Relaxed structures from a DFT study of the reaction C5H9O* → C4H9* + CO* at a full inhibitor layer of pivalic acid (bound by tBuCOOH → C5H9O* + O* + ½ H2; 2.6 per nm²) on bare Mo(110)

They can include metastable forms and reference structures, such as a clean host or a free molecule. Learned potentials proposed many of the starting structures, and made any amorphous part.

A slab (C20H36Mo88O8), relaxed in r2SCAN+rVV10 with the first 44 atoms held:
152
Lattice="12.9631 0 0 -6.1003 11.8623 0 0 0 27.5" pbc="T T F"
Mo 6.482 0 6
Mo 9.15 0.539 6
Mo 11.819 1.078 6
Mo 1.525 1.618 6
Mo 4.194 2.157 6
Mo 6.863 2.696 6
Mo 9.532 3.235 6
Mo -0.762 3.774 6
Mo 1.906 4.314 6
Mo 4.575 4.853 6
Mo 7.244 5.392 6
Mo -3.05 5.931 6
Mo -0.381 6.47 6
Mo 2.288 7.01 6
Mo 4.957 7.549 6
Mo 7.625 8.088 6
Mo -2.669 8.627 6
Mo 0 9.166 6
Mo 2.669 9.706 6
Mo 5.338 10.245 6
Mo -4.957 10.784 6
Mo -2.288 11.323 6
Mo 0 0 8.223
Mo 2.669 0.539 8.223
Mo 5.338 1.078 8.223
Mo 8.007 1.618 8.223
Mo 10.676 2.157 8.223
Mo 0.381 2.696 8.223
Mo 3.05 3.235 8.223
Mo 5.719 3.774 8.223
Mo 8.388 4.314 8.223
Mo -1.906 4.853 8.223
Mo 0.763 5.392 8.223
Mo 3.431 5.931 8.223
Mo 6.1 6.47 8.223
Mo 8.769 7.01 8.223
Mo -1.525 7.549 8.223
Mo 1.144 8.088 8.223
Mo 3.813 8.627 8.223
Mo 6.482 9.166 8.223
Mo -3.813 9.706 8.223
Mo -1.144 10.245 8.223
Mo 1.525 10.784 8.223
Mo 4.194 11.323 8.223
Mo -0.789 3.774 10.432
Mo 4.602 4.877 10.446
Mo 7.217 5.406 10.393
Mo -0.376 6.457 10.423
Mo -0.002 9.168 10.446
Mo -2.284 11.303 10.44
Mo 6.487 0.026 10.457
Mo 9.16 0.549 10.479
Mo 11.834 1.077 10.462
Mo 1.536 1.627 10.473
Mo 4.204 2.166 10.474
Mo 6.878 2.727 10.471
Mo 9.534 3.24 10.475
Mo 1.921 4.328 10.452
Mo 9.898 5.945 10.482
Mo 2.318 7.034 10.493
Mo 4.958 7.572 10.488
Mo 7.636 8.105 10.492
Mo -2.66 8.629 10.463
Mo 2.653 9.728 10.489
Mo 5.354 10.261 10.452
Mo -4.945 10.802 10.467
Mo 12.951 0.015 12.6
Mo 5.307 1.013 12.568
Mo 0.459 2.74 12.596
Mo 3.103 3.269 12.633
Mo 5.817 3.758 12.643
Mo -1.785 4.871 12.633
Mo 0.723 5.351 12.563
Mo 6.145 6.49 12.644
Mo 8.736 7.013 12.598
Mo -1.488 7.55 12.616
Mo -1.143 10.262 12.637
Mo 2.719 0.534 12.665
Mo 8.073 1.633 12.749
Mo 10.663 2.247 12.657
Mo 8.443 4.421 12.666
Mo 3.443 5.887 12.661
Mo 1.131 8.038 12.663
Mo 3.879 8.782 12.698
Mo 6.458 9.256 12.66
Mo -3.766 9.749 12.677
Mo 1.546 10.708 12.661
Mo 4.247 11.482 12.65
O 6.383 2.145 13.806
O 1.839 6.438 13.804
O 8.744 0.041 13.865
O 2.248 9.199 13.871
O 1.07 1.193 14.06
O 4.58 7.079 14.056
O -3.109 8.122 14.069
C 2.04 2.208 14.197
C 5.478 8.145 14.235
C -2.061 9.06 14.214
O 10.833 3.562 14.275
C 9.455 3.656 14.359
H 3.158 4.511 15.297
H 0.291 10.123 15.328
H 7.473 9.597 15.37
H 4.3 3.153 15.487
H 7.13 4.514 15.501
H -1.047 11.283 15.475
H 0.693 4.157 15.631
H -0.059 7.704 15.602
H 6 10.561 15.57
C 2.202 2.586 15.67
C 5.679 8.415 15.726
C -1.652 9.195 15.682
H 7.019 2.778 15.81
C 3.353 3.577 15.837
C 9.052 3.559 15.842
C -0.647 10.335 15.849
H 9.076 1.382 15.949
H 7.359 7.037 15.867
C 6.528 9.668 15.918
H 0.049 2.551 16.011
H -1.658 7.033 15.973
H 3.792 9.477 15.96
H 3.41 0.835 16.102
C 7.551 3.686 16.082
H 9.412 5.688 16.121
C -0.995 7.883 16.139
C 0.896 3.223 16.164
H 5.788 6.3 16.226
H -3.419 10.36 16.171
H 10.636 2.137 16.316
C 6.389 7.205 16.345
H 3.677 7.744 16.28
H 1.679 0.607 16.409
C 9.556 2.235 16.433
H -2.123 4.679 16.422
C 4.314 8.622 16.396
C 2.504 1.319 16.475
C 9.758 4.738 16.538
H -3.586 8.628 16.502
C -2.895 9.472 16.531
H 3.471 3.835 16.893
H -0.408 10.464 16.908
H 6.768 9.801 16.977
H 7.371 3.893 17.14
H 0.97 3.446 17.232
H -0.769 7.937 17.208
H 6.552 7.369 17.413
H 2.659 1.572 17.526
H 9.323 2.201 17.501
H 4.46 8.812 17.463
H 9.519 4.723 17.604
H -2.604 9.645 17.57
